Relaxed point defects in SrY2C8Al8 (P2/m)

Each is one defect in a periodic cell, named by the atoms that it adds and removes. Nearby atoms may have rearranged, and its site needn't be the most stable one. Unless it was free, the lattice is the bulk crystal's, which may come from another functional.

One interstitial He atom (Al32C32HeSr4Y8), relaxed in r2SCAN with the lattice free:
77
Lattice="5.9115 6.8676 -0.0883 -5.9115 6.8676 0.0883 17.5015 0 12.8454" pbc="T T T"
C 1.992 3.455 1.54
C 1.992 6.885 1.54
C 7.901 6.889 1.466
C 4.956 5.17 1.562
C 4.962 8.604 1.571
C 1.99 10.318 1.554
C -0.947 5.17 1.662
C -0.95 8.604 1.659
Al 3.937 3.453 2.23
Al 6.971 5.17 2.241
Al 3.937 6.887 2.23
Al 6.979 8.612 2.244
Al 3.943 10.321 2.229
Al 1.075 5.17 2.336
Al -1.968 6.887 2.317
Al 1.068 8.596 2.333
Al 4.955 1.734 3.954
Al 4.956 5.17 3.953
Al 4.955 8.607 3.954
Al 4.96 12.038 3.95
C 9.958 6.886 4.145
C 4.05 3.452 4.236
Al 8.01 3.45 4.195
C 4.05 6.888 4.236
Al 8.01 6.89 4.195
C 4.046 10.322 4.234
Al 8.018 10.321 4.24
C 6.947 1.733 4.319
C 6.942 5.17 4.302
Al 2.107 6.887 4.329
C 6.947 8.607 4.319
C 6.951 12.038 4.324
Sr 11.698 3.451 6.378
He 8.755 5.17 6.415
Sr 11.698 6.889 6.378
Sr 5.813 3.451 6.452
Sr 5.813 6.889 6.452
C 10.563 1.733 8.512
C 10.568 5.17 8.529
Al 15.403 6.887 8.502
C 10.563 8.607 8.512
C 10.559 12.038 8.507
Al 9.501 3.45 8.636
C 13.461 3.452 8.595
Al 9.501 6.89 8.636
C 13.461 6.888 8.595
Al 9.492 10.321 8.59
C 13.464 10.322 8.597
C 7.553 6.886 8.685
Al 12.555 1.734 8.877
Al 12.554 5.17 8.878
Al 12.555 8.607 8.877
Al 12.55 12.038 8.881
Al 16.435 5.17 10.495
Al 19.478 6.887 10.513
Al 16.443 8.595 10.498
Al 13.573 3.453 10.601
Al 10.539 5.17 10.59
Al 13.573 6.887 10.601
Al 10.531 8.612 10.586
Al 13.567 10.321 10.602
C 18.457 5.17 11.169
C 18.46 8.604 11.172
C 15.519 3.455 11.291
C 12.554 5.17 11.268
C 15.519 6.885 11.291
C 12.549 8.604 11.26
C 15.52 10.318 11.277
C 9.609 6.889 11.365
Y 17.506 0.02 12.838
Y 17.506 3.455 12.838
Y 20.462 5.17 12.792
Y 17.506 6.885 12.838
Y 20.462 8.604 12.794
Y 17.506 10.32 12.838
Y 14.55 5.17 12.884
Y 14.55 8.604 12.882
